Relaxed surfaces of Zr4InC3 (P63/mmc)

Miller indices refer to the conventional cell with roughly a = 3.3 Å, c = 25.7 Å. A slab's termination, or an adsorbate's site, needn't be the most stable one. Unless it was free, the lattice is the bulk crystal's, which may come from another functional.

A (0001) slab (6 C, 2 In and 8 Zr atoms), relaxed in r2SCAN with the first 9 atoms held:
16
Lattice="3.3614 0 0 -1.6807 2.911 0 0 0 38.2438" pbc="T T F"
Zr 0 1.941 12.722
C 1.681 0.97 14.204
Zr 0 0 15.34
In 0 1.941 17.861
Zr 0 0 20.382
C 1.681 0.97 21.519
Zr 0 1.941 23.001
C 0 0 24.303
Zr 1.681 0.97 25.605
Zr 0 0 7.521
C 0 1.941 8.619
Zr 1.681 0.97 10.123
C 0 0 11.424
C 0 1.941 27.074
Zr 0 0 28.224
In 1.681 0.97 30.723

A (10-12) slab (24 C, 8 In and 32 Zr atoms), relaxed in r2SCAN:
64
Lattice="3.3614 0 0 0 26.4144 0 0 0 30.9253" pbc="T T F"
Zr 0 21.126 7.803
C 1.681 22.073 8.731
In 0 18.244 8.851
Zr 1.681 15.701 9.417
C 0 14.434 10.024
Zr 0 23.164 10.169
Zr 1.681 20.469 10.454
Zr 1.681 12.829 10.786
C 1.681 24.302 11.215
C 0 11.332 11.263
In 1.681 17.735 11.747
C 0 21.429 11.662
Zr 1.681 9.879 11.955
Zr 0 15.151 12.211
Zr 0 25.344 12.447
C 0 8.221 12.471
C 1.681 13.763 12.856
Zr 1.681 22.615 12.898
Zr 1.681 6.901 13.062
Zr 0 19.892 13.362
In 0 4.2 13.518
Zr 0 12.173 13.487
C 1.681 0.202 13.578
C 0 23.784 14.047
C 1.681 10.653 14.054
C 1.681 20.848 14.511
Zr 0 1.235 14.601
Zr 0 9.164 14.679
In 0 17.117 14.764
Zr 1.681 14.456 15.009
C 1.681 7.525 15.238
Zr 1.681 24.91 15.219
C 0 13.115 15.687
Zr 0 22.144 15.706
Zr 0 6.184 15.916
In 1.681 3.522 16.161
Zr 1.681 11.476 16.246
Zr 1.681 19.405 16.324
C 0 26.206 16.415
C 0 9.987 16.871
C 1.681 23.27 16.879
C 0 20.438 17.348
Zr 1.681 8.466 17.438
In 1.681 16.439 17.407
Zr 1.681 0.747 17.564
Zr 0 13.738 17.863
Zr 0 24.44 18.027
C 0 6.877 18.069
C 1.681 12.419 18.454
Zr 1.681 21.71 18.479
Zr 1.681 5.489 18.715
Zr 0 10.761 18.97
In 0 2.905 19.178
C 1.681 25.626 19.263
C 1.681 9.308 19.662
C 0 22.752 19.71
Zr 0 7.811 20.139
Zr 0 0.17 20.472
Zr 1.681 23.89 20.756
C 1.681 6.206 20.901
Zr 0 4.939 21.508
In 1.681 2.396 22.075
C 0 24.981 22.194
Zr 1.681 25.928 23.122

A (10-10) slab (24 C, 8 In and 32 Zr atoms), relaxed in r2SCAN:
64
Lattice="3.3614 0 0 0 25.7648 0 0 0 31.4958" pbc="T T F"
In 0 19.324 7.735
Zr 1.681 16.817 8.653
Zr 1.681 21.83 8.653
C 0 15.729 9.537
C 0 22.918 9.537
In 1.681 19.324 10.453
Zr 1.681 14.333 10.645
Zr 1.681 24.314 10.645
C 0 12.98 11.434
C 0 25.667 11.434
Zr 0 16.919 11.508
Zr 0 21.728 11.508
Zr 1.681 1.18 12.422
Zr 1.681 11.702 12.422
C 1.681 15.71 12.459
C 1.681 22.938 12.459
C 0 2.693 13.271
C 0 10.19 13.271
Zr 0 14.281 13.422
Zr 0 24.366 13.422
In 0 19.324 13.573
Zr 1.681 3.86 14.137
Zr 1.681 9.022 14.137
C 1.681 12.913 14.303
C 1.681 25.734 14.303
Zr 1.681 16.846 14.436
Zr 1.681 21.801 14.436
In 0 6.441 15.061
Zr 0 1.298 15.229
Zr 0 11.584 15.229
C 0 15.674 15.369
C 0 22.973 15.369
C 1.681 2.791 16.127
C 1.681 10.091 16.127
Zr 1.681 14.18 16.267
Zr 1.681 24.467 16.267
In 1.681 19.324 16.435
Zr 0 3.963 17.06
Zr 0 8.919 17.06
C 0 0.03 17.192
C 0 12.852 17.192
Zr 0 16.743 17.359
Zr 0 21.905 17.359
In 1.681 6.441 17.922
Zr 1.681 1.398 18.074
Zr 1.681 11.484 18.074
C 1.681 15.575 18.225
C 1.681 23.072 18.225
C 0 2.827 19.037
C 0 10.055 19.037
Zr 0 14.063 19.074
Zr 0 24.584 19.074
Zr 1.681 4.036 19.988
Zr 1.681 8.846 19.988
C 1.681 0.098 20.062
C 1.681 12.785 20.062
Zr 0 1.451 20.851
Zr 0 11.431 20.851
In 0 6.441 21.043
C 1.681 2.846 21.959
C 1.681 10.036 21.959
Zr 0 3.935 22.843
Zr 0 8.947 22.843
In 1.681 6.441 23.761

A (10-13) slab (24 C, 8 In and 32 Zr atoms), relaxed in r2SCAN with the first 26 atoms held:
64
Lattice="3.3614 0 0 1.6807 27.2046 0 0 0 28.6232" pbc="T T F"
In 1.681 2.051 11.824
C 3.361 11.722 12.028
Zr 1.681 10.007 12.471
Zr 1.681 23.454 12.931
Zr 3.361 26.245 12.852
C 3.361 8.463 12.972
Zr 3.361 20.676 13.014
Zr 1.681 17.885 13.092
Zr 1.681 6.918 13.473
C 3.361 5.204 13.917
In 1.681 14.874 14.121
Zr 3.361 12.175 14.231
C 3.361 24.545 14.325
C 3.361 18.65 14.376
C 1.681 21.598 14.351
Zr 1.681 3.815 14.471
In 3.361 1.116 14.581
C 1.681 10.787 14.785
Zr 3.361 9.073 15.228
Zr 1.681 25.31 15.609
C 1.681 7.528 15.729
Zr 3.361 22.519 15.688
Zr 3.361 16.951 15.849
Zr 1.681 19.742 15.771
Zr 3.361 5.984 16.23
C 1.681 4.269 16.674
Zr 1.681 19.746 7.664
Zr 3.361 22.499 7.735
In 1.681 16.693 8.485
Zr 3.361 13.996 8.806
C 3.361 20.569 8.868
C 1.681 23.453 8.852
C 1.681 12.658 9.253
Zr 3.361 10.957 9.875
C 1.681 9.405 10.221
Zr 3.361 18.802 10.307
Zr 1.681 21.545 10.301
Zr 3.361 24.337 10.302
Zr 3.361 7.871 10.8
C 1.681 6.174 11.194
In 3.361 15.857 11.272
Zr 1.681 13.15 11.501
C 1.681 19.571 11.627
C 3.361 22.543 11.612
C 1.681 25.372 11.627
Zr 3.361 4.804 11.682
In 3.361 13.903 16.777
C 1.681 17.762 16.754
Zr 1.681 11.184 17.02
C 3.361 20.79 17.149
C 1.681 23.606 17.074
Zr 3.361 2.844 17.201
In 1.681 0.156 17.409
C 3.361 9.816 17.507
Zr 1.681 8.121 17.901
Zr 1.681 21.688 18.333
Zr 3.361 24.43 18.383
C 3.361 6.59 18.479
Zr 1.681 5.039 18.825
C 3.361 3.348 19.447
Zr 1.681 2.013 19.902
C 3.361 22.67 19.903
In 1.681 26.561 20.19
Zr 1.681 23.525 20.912

A (0001) slab (12 C, 4 In and 16 Zr atoms), relaxed in r2SCAN:
32
Lattice="3.3614 0 0 0 5.822 0 0 0 40.7648" pbc="T T F"
In 1.681 5.589 7.603
Zr 1.681 2.837 9.992
Zr 0 5.791 10.045
C 0 3.809 11.118
C 1.681 0.939 11.205
Zr 0 1.891 12.634
Zr 1.681 4.805 12.64
C 1.681 2.868 13.948
C 0 5.77 13.943
Zr 1.681 0.922 15.243
Zr 0 3.833 15.241
C 0 1.893 16.725
C 1.681 4.804 16.729
Zr 1.681 2.862 17.862
Zr 0 5.775 17.862
In 1.681 0.922 20.383
In 0 3.833 20.382
Zr 1.681 2.864 22.903
Zr 0 5.773 22.903
C 0 1.893 24.036
C 1.681 4.804 24.039
Zr 1.681 0.922 25.524
Zr 0 3.833 25.522
C 1.681 2.859 26.822
C 0 5.779 26.816
Zr 0 1.894 28.125
Zr 1.681 4.802 28.131
C 1.681 0.898 29.646
C 0 3.85 29.56
Zr 1.681 2.88 30.72
Zr 0 5.748 30.772
In 0 2.678 33.162

A (10-17) slab (30 C, 10 In and 40 Zr atoms), relaxed in r2SCAN with the first 31 atoms held:
80
Lattice="3.3614 0 0 1.6807 32.8489 0 0 0 25.892" pbc="T T F"
In 1.681 8.535 11.162
Zr 1.681 11.716 11.203
C 3.361 16.597 11.352
Zr 1.681 21.477 11.501
In 1.681 24.659 11.542
Zr 3.361 14.372 12.066
C 1.681 19.382 12.318
Zr 3.361 27.238 12.345
C 1.681 28.731 12.289
Zr 3.361 30.495 12.447
Zr 1.681 0.893 12.54
C 1.681 32.118 12.494
Zr 1.681 4.15 12.642
C 3.361 2.656 12.698
C 3.361 12.006 12.67
Zr 1.681 17.016 12.921
In 3.361 6.729 13.445
Zr 3.361 9.91 13.487
C 1.681 14.791 13.635
Zr 3.361 19.672 13.784
In 3.361 22.853 13.826
Zr 1.681 12.566 14.35
C 3.361 17.576 14.601
Zr 1.681 25.432 14.628
C 3.361 26.926 14.572
Zr 1.681 28.689 14.73
C 3.361 30.313 14.777
Zr 1.681 31.936 14.824
Zr 3.361 2.344 14.925
C 1.681 0.851 14.981
C 1.681 10.2 14.953
Zr 3.361 17.602 7.651
Zr 3.361 30.902 7.808
C 1.681 32.307 7.777
C 3.361 2.844 7.942
C 1.681 22.642 7.929
Zr 1.681 1.252 7.988
Zr 1.681 4.434 8.136
C 3.361 6.233 8.108
Zr 1.681 7.644 8.137
C 3.361 15.613 8.312
Zr 1.681 20.633 8.484
In 3.361 10.239 8.86
Zr 3.361 13.558 8.908
C 1.681 18.256 8.934
Zr 3.361 23.302 8.979
In 3.361 26.459 9.274
Zr 1.681 16.094 9.832
C 3.361 21.103 9.984
C 3.361 30.547 9.994
Zr 1.681 29.053 10.07
C 1.681 1.059 10.207
Zr 1.681 32.303 10.186
Zr 3.361 2.707 10.315
C 1.681 13.804 10.345
C 1.681 4.412 10.395
Zr 3.361 5.953 10.393
Zr 3.361 18.814 10.661
Zr 3.361 15.225 15.199
In 1.681 4.902 15.781
Zr 1.681 8.086 15.758
C 3.361 13.012 15.928
Zr 1.681 17.919 16.044
In 1.681 21.116 16.227
Zr 3.361 10.695 16.809
Zr 3.361 23.733 16.883
C 1.681 25.138 16.904
Zr 3.361 26.952 16.869
C 1.681 15.846 16.971
Zr 3.361 30.157 17.021
C 3.361 8.184 17.072
C 1.681 28.529 17.063
Zr 1.681 0.499 17.214
C 1.681 31.901 17.221
Zr 1.681 13.377 17.424
C 1.681 11.37 17.934
In 3.361 3.234 17.99
Zr 3.361 6.406 18.025
Zr 3.361 16.168 18.304
In 3.361 19.195 18.344

A (10-16) slab (30 C, 10 In and 40 Zr atoms), relaxed in r2SCAN with the first 31 atoms held:
80
Lattice="3.3614 0 0 0 31.127 0 0 0 26.6907" pbc="T T F"
Zr 1.681 24.06 11.187
Zr 0 26.76 11.845
C 1.681 21.745 11.962
In 1.681 1.52 12.319
Zr 0 13.908 12.511
Zr 1.681 29.472 12.511
Zr 0 10.652 12.648
C 1.681 9.03 12.721
C 1.681 12.423 12.676
C 0 24.593 12.721
C 1.681 5.637 12.765
Zr 0 7.407 12.793
Zr 0 4.151 12.93
Zr 1.681 19.715 12.93
In 1.681 16.539 13.122
C 1.681 27.442 13.479
Zr 0 22.426 13.596
Zr 1.681 25.127 14.254
C 0 20.111 14.372
In 0 31.014 14.729
Zr 1.681 12.275 14.92
Zr 0 27.838 14.92
C 0 7.396 15.13
Zr 1.681 9.019 15.058
C 0 10.789 15.086
C 1.681 22.96 15.13
C 0 4.003 15.175
Zr 1.681 5.774 15.203
Zr 1.681 2.518 15.34
Zr 0 18.081 15.34
In 0 14.906 15.532
In 1.681 4.681 7.531
Zr 1.681 1.513 7.728
C 1.681 15.667 7.847
Zr 0 17.076 7.766
C 1.681 12.277 7.921
C 1.681 8.903 7.991
Zr 0 13.863 7.994
Zr 0 7.462 8.091
Zr 0 10.662 8.074
In 1.681 19.72 8.208
Zr 1.681 22.814 8.198
C 0 27.707 8.196
C 1.681 30.941 8.817
Zr 0 25.74 8.853
Zr 1.681 28.467 9.255
C 0 23.34 9.462
In 0 3.185 9.851
Zr 0 0.019 10.12
Zr 1.681 15.545 10.142
C 0 14.012 10.248
C 0 7.272 10.339
C 0 10.643 10.306
Zr 1.681 12.295 10.292
C 1.681 26.219 10.302
Zr 1.681 9.036 10.39
Zr 1.681 5.796 10.526
Zr 0 21.324 10.514
In 0 18.192 10.68
C 0 29.125 11.119
C 0 25.82 15.929
Zr 1.681 20.802 15.983
Zr 0 23.575 16.611
C 1.681 18.573 16.826
In 1.681 29.481 17.151
Zr 0 10.588 17.339
Zr 1.681 26.172 17.344
Zr 0 7.4 17.38
C 1.681 9.142 17.448
Zr 0 4.195 17.466
C 1.681 5.78 17.541
C 1.681 2.397 17.628
Zr 0 0.986 17.699
C 0 21.489 17.664
In 1.681 13.32 17.853
Zr 1.681 16.468 17.982
C 1.681 24.167 18.088
Zr 0 19.16 18.286
Zr 1.681 22.232 18.896
C 0 17.194 18.985

A (10-17) slab (30 C, 10 In and 40 Zr atoms), relaxed in r2SCAN with the first 26 atoms held:
80
Lattice="3.3614 0 0 1.6807 32.8489 0 0 0 26.2676" pbc="T T F"
C 3.361 17.103 11.129
Zr 1.681 18.596 11.073
C 3.361 26.452 11.101
Zr 1.681 31.462 11.352
In 3.361 21.176 11.876
Zr 3.361 24.357 11.918
C 1.681 29.237 12.066
Zr 1.681 1.269 12.215
In 1.681 4.45 12.257
Zr 1.681 27.012 12.781
C 1.681 8.523 13.004
C 3.361 32.022 13.032
Zr 3.361 7.029 13.059
Zr 3.361 10.287 13.161
C 1.681 11.91 13.208
Zr 3.361 13.533 13.255
C 1.681 15.297 13.413
Zr 3.361 16.791 13.357
C 1.681 24.647 13.384
Zr 3.361 29.657 13.635
In 1.681 19.37 14.159
Zr 1.681 22.551 14.201
C 3.361 27.432 14.35
In 3.361 2.644 14.54
Zr 1.681 32.312 14.498
Zr 3.361 25.206 15.064
Zr 1.681 4.751 7.67
In 1.681 7.935 7.719
C 1.681 32.527 7.747
Zr 1.681 30.531 8.358
Zr 3.361 10.684 8.478
C 1.681 12.128 8.484
C 1.681 2.963 8.609
Zr 3.361 13.878 8.7
C 1.681 15.497 8.661
Zr 3.361 17.071 8.843
C 1.681 18.878 8.802
Zr 3.361 20.287 8.831
Zr 1.681 0.406 8.863
C 1.681 28.212 9.052
In 1.681 22.864 9.578
Zr 1.681 26.223 9.629
C 3.361 30.987 9.751
Zr 3.361 3.066 9.925
In 3.361 6.266 9.92
Zr 3.361 28.77 10.467
C 3.361 10.329 10.702
C 3.361 0.987 10.792
Zr 1.681 8.84 10.781
Zr 1.681 12.086 10.887
C 3.361 13.702 10.923
Zr 1.681 15.35 11.028
Zr 1.681 5.232 15.311
C 3.361 6.772 15.31
Zr 1.681 8.484 15.391
C 1.681 30.213 15.37
C 3.361 10.135 15.499
Zr 1.681 11.745 15.532
Zr 1.681 14.99 15.64
C 3.361 13.504 15.719
C 3.361 22.916 15.753
Zr 1.681 27.899 15.891
In 3.361 17.582 16.49
Zr 3.361 20.723 16.474
In 1.681 0.936 16.842
C 1.681 25.707 16.758
Zr 3.361 30.434 16.808
Zr 1.681 23.316 17.258
C 3.361 28.369 17.401
Zr 3.361 3.537 17.567
C 1.681 4.949 17.59
Zr 3.361 6.759 17.57
Zr 3.361 9.957 17.722
C 1.681 8.338 17.76
C 1.681 21.046 17.809
C 1.681 11.713 17.937
Zr 3.361 13.157 17.941
Zr 3.361 26.346 18.046
In 1.681 15.977 18.694
Zr 1.681 19.187 18.715

A (10-16) slab (30 C, 10 In and 40 Zr atoms), relaxed in r2SCAN with the first 31 atoms held:
80
Lattice="3.3614 0 0 0 31.127 0 0 0 27.0477" pbc="T T F"
Zr 0 23.493 11.653
C 1.681 18.478 11.77
In 1.681 29.38 12.127
Zr 0 10.641 12.319
Zr 1.681 26.205 12.319
C 1.681 5.763 12.529
Zr 0 7.385 12.456
C 1.681 9.156 12.484
C 0 21.326 12.529
C 1.681 2.37 12.573
Zr 0 4.141 12.601
Zr 0 0.884 12.739
Zr 1.681 16.448 12.739
In 1.681 13.272 12.93
C 1.681 24.175 13.288
Zr 0 19.16 13.405
Zr 1.681 21.86 14.063
C 0 16.845 14.18
In 0 27.747 14.537
Zr 1.681 9.008 14.729
Zr 0 24.571 14.729
C 0 4.129 14.938
Zr 1.681 5.752 14.866
C 0 7.522 14.894
C 1.681 19.693 14.938
C 0 0.737 14.983
Zr 1.681 2.507 15.011
Zr 0 14.815 15.148
Zr 1.681 30.378 15.148
In 0 11.639 15.34
C 0 22.541 15.697
C 1.681 12.378 7.645
Zr 0 13.786 7.568
C 1.681 8.991 7.728
C 1.681 5.605 7.812
Zr 0 10.589 7.801
Zr 0 4.202 7.946
Zr 0 7.405 7.889
In 1.681 16.407 8.025
Zr 1.681 19.472 8.009
C 0 24.334 8.028
Zr 0 22.39 8.694
C 1.681 27.386 8.724
Zr 1.681 25.142 9.079
C 0 20.022 9.259
Zr 0 27.864 9.792
In 0 31.041 9.757
Zr 1.681 12.269 9.946
C 0 7.379 10.117
Zr 1.681 9.029 10.104
C 0 10.738 10.056
C 1.681 22.884 10.128
C 0 4.015 10.152
Zr 1.681 5.777 10.213
Zr 1.681 2.532 10.337
Zr 0 18.02 10.329
In 0 14.903 10.499
Zr 1.681 20.75 11.011
C 0 25.818 10.962
Zr 1.681 17.537 15.805
Zr 0 20.298 16.458
C 1.681 15.277 16.623
In 1.681 26.206 17.005
Zr 0 7.316 17.146
Zr 1.681 22.989 17.126
Zr 0 4.133 17.189
Zr 0 0.931 17.271
C 1.681 2.511 17.348
C 1.681 5.87 17.256
C 0 18.13 17.447
C 1.681 30.251 17.441
Zr 0 28.851 17.533
In 1.681 10.031 17.668
Zr 1.681 13.153 17.781
Zr 0 15.832 18.084
C 1.681 20.937 18.09
C 0 13.87 18.788
Zr 1.681 18.822 18.768
In 0 24.491 19.312
Zr 0 21.414 19.497

A (10-16) slab (30 C, 10 In and 40 Zr atoms), relaxed in r2SCAN:
80
Lattice="3.3614 0 0 0 31.127 0 0 0 26.3896" pbc="T T F"
Zr 1.681 0.431 7.769
In 0 6.286 7.994
C 0 26.546 7.957
Zr 0 3.166 8.16
Zr 1.681 18.662 8.192
C 0 17.257 8.302
C 0 13.891 8.409
C 0 10.536 8.469
Zr 1.681 15.467 8.476
Zr 1.681 9.095 8.559
Zr 1.681 12.287 8.562
Zr 0 24.661 8.591
C 1.681 29.694 8.586
In 0 21.282 8.736
Zr 1.681 27.377 9.066
C 0 1.197 9.166
C 1.681 25.018 10.017
Zr 0 30.044 10.012
In 1.681 4.794 10.318
Zr 1.681 1.687 10.639
Zr 0 17.165 10.597
C 1.681 15.636 10.739
C 1.681 8.903 10.801
C 1.681 12.273 10.794
Zr 0 13.924 10.789
Zr 0 10.667 10.869
Zr 1.681 22.995 10.94
C 0 27.895 10.856
Zr 0 7.425 10.979
In 1.681 19.796 11.1
Zr 0 25.73 11.64
C 1.681 30.765 11.66
Zr 1.681 28.4 12.334
C 0 23.363 12.372
In 0 3.164 12.835
Zr 1.681 15.551 13.018
Zr 0 0.015 13.073
Zr 1.681 12.289 13.139
C 0 7.284 13.215
C 0 10.663 13.195
C 0 14.043 13.175
C 1.681 26.227 13.195
Zr 1.681 9.038 13.25
Zr 0 21.312 13.316
Zr 1.681 5.775 13.371
In 0 18.162 13.555
C 0 29.09 14.018
Zr 1.681 24.054 14.055
C 1.681 21.689 14.73
Zr 0 26.723 14.749
In 1.681 1.53 15.29
Zr 0 13.901 15.41
Zr 1.681 29.459 15.449
Zr 0 10.659 15.521
C 0 24.558 15.534
Zr 0 7.403 15.601
C 1.681 9.053 15.595
C 1.681 12.424 15.589
C 1.681 5.691 15.651
Zr 0 4.161 15.793
Zr 1.681 19.639 15.751
In 1.681 16.533 16.071
Zr 0 22.41 16.377
C 1.681 27.436 16.373
C 0 20.129 17.223
Zr 1.681 25.076 17.323
In 0 0.044 17.653
Zr 1.681 9.04 17.827
Zr 1.681 12.231 17.83
C 1.681 22.759 17.803
Zr 0 27.792 17.799
Zr 1.681 5.859 17.914
C 0 10.791 17.92
C 0 7.435 17.98
C 0 4.069 18.087
Zr 1.681 2.665 18.198
Zr 0 18.161 18.229
In 0 15.04 18.396
C 0 25.908 18.433
Zr 1.681 20.895 18.62

A (11-28) slab (42 C, 14 In and 56 Zr atoms), relaxed in r2SCAN:
112
Lattice="5.822 0 0 0 29.0621 0 0 0 25.1448" pbc="T T F"
Zr 1.746 10.093 7.655
Zr 4.076 24.624 7.655
Zr 2.764 7.022 7.916
Zr 3.058 21.553 7.916
C 1.11 0.022 8.061
C 4.712 14.553 8.061
In 1.866 4.075 8.188
C 0.069 11.188 8.222
In 3.956 18.606 8.188
C 5.753 25.719 8.222
Zr 2.832 1.031 8.351
C 0.983 8.161 8.375
Zr 2.99 15.563 8.351
C 4.839 22.692 8.375
Zr 4.061 12.574 8.768
Zr 1.762 27.105 8.768
Zr 4.877 9.413 9.091
Zr 0.945 23.944 9.091
Zr 0.01 6.339 9.339
Zr 5.812 20.87 9.339
C 2.085 13.917 9.431
C 3.737 28.448 9.431
In 4.752 3.374 9.526
C 2.904 10.626 9.47
In 1.07 17.905 9.526
C 2.918 25.157 9.47
Zr 5.723 0.376 9.739
Zr 0.099 14.907 9.739
C 3.865 7.357 9.759
C 1.957 21.888 9.759
Zr 1.039 11.809 10.178
Zr 4.783 26.34 10.178
Zr 1.942 8.668 10.541
Zr 3.88 23.199 10.541
Zr 2.903 5.594 10.806
C 4.913 13.087 10.805
Zr 2.919 20.125 10.806
C 0.909 27.618 10.805
In 1.874 2.608 10.959
In 3.948 17.139 10.959
C 5.818 9.844 11.079
C 0.004 24.375 11.079
C 0.945 6.618 11.334
C 4.877 21.149 11.334
Zr 2.977 14.146 11.398
Zr 2.845 28.677 11.398
Zr 3.904 11.028 11.693
Zr 1.918 25.559 11.693
Zr 4.852 7.911 11.996
Zr 0.97 22.442 11.996
Zr 5.788 4.808 12.29
C 1.975 12.341 12.324
Zr 0.034 19.339 12.29
C 3.847 26.872 12.324
In 4.852 1.823 12.572
C 2.911 9.088 12.572
In 0.97 16.354 12.572
C 2.911 23.619 12.572
C 3.847 5.836 12.82
C 1.975 20.367 12.82
Zr 0.034 13.368 12.854
Zr 5.788 27.899 12.854
Zr 0.97 10.265 13.149
Zr 4.852 24.796 13.149
Zr 1.918 7.148 13.452
Zr 3.904 21.679 13.452
Zr 2.845 4.03 13.747
Zr 2.977 18.561 13.747
C 4.877 11.559 13.811
C 0.945 26.09 13.811
C 0.004 8.333 14.066
C 5.818 22.864 14.066
In 1.874 1.038 14.185
In 3.948 15.569 14.185
C 0.909 5.09 14.34
Zr 2.919 12.582 14.339
C 4.913 19.621 14.34
Zr 2.903 27.113 14.339
Zr 3.88 9.508 14.604
Zr 1.942 24.039 14.604
Zr 4.783 6.367 14.967
Zr 1.039 20.898 14.967
Zr 5.723 3.27 15.405
C 1.957 10.819 15.386
Zr 0.099 17.801 15.405
C 3.865 25.35 15.386
In 4.752 0.271 15.619
In 1.07 14.802 15.619
C 3.737 4.259 15.714
C 2.918 7.551 15.674
C 2.085 18.79 15.714
C 2.904 22.082 15.674
Zr 5.812 11.837 15.805
Zr 0.01 26.368 15.805
Zr 0.945 8.763 16.054
Zr 4.877 23.294 16.054
Zr 1.762 5.602 16.377
Zr 4.061 20.133 16.377
Zr 2.832 2.614 16.793
C 4.839 10.015 16.77
Zr 2.99 17.145 16.793
C 0.983 24.546 16.77
C 5.753 6.988 16.923
C 0.069 21.519 16.923
In 3.956 14.101 16.957
In 1.866 28.632 16.957
C 1.11 3.623 17.084
C 4.712 18.154 17.084
Zr 3.058 11.154 17.228
Zr 2.764 25.685 17.228
Zr 4.076 8.084 17.489
Zr 1.746 22.615 17.489
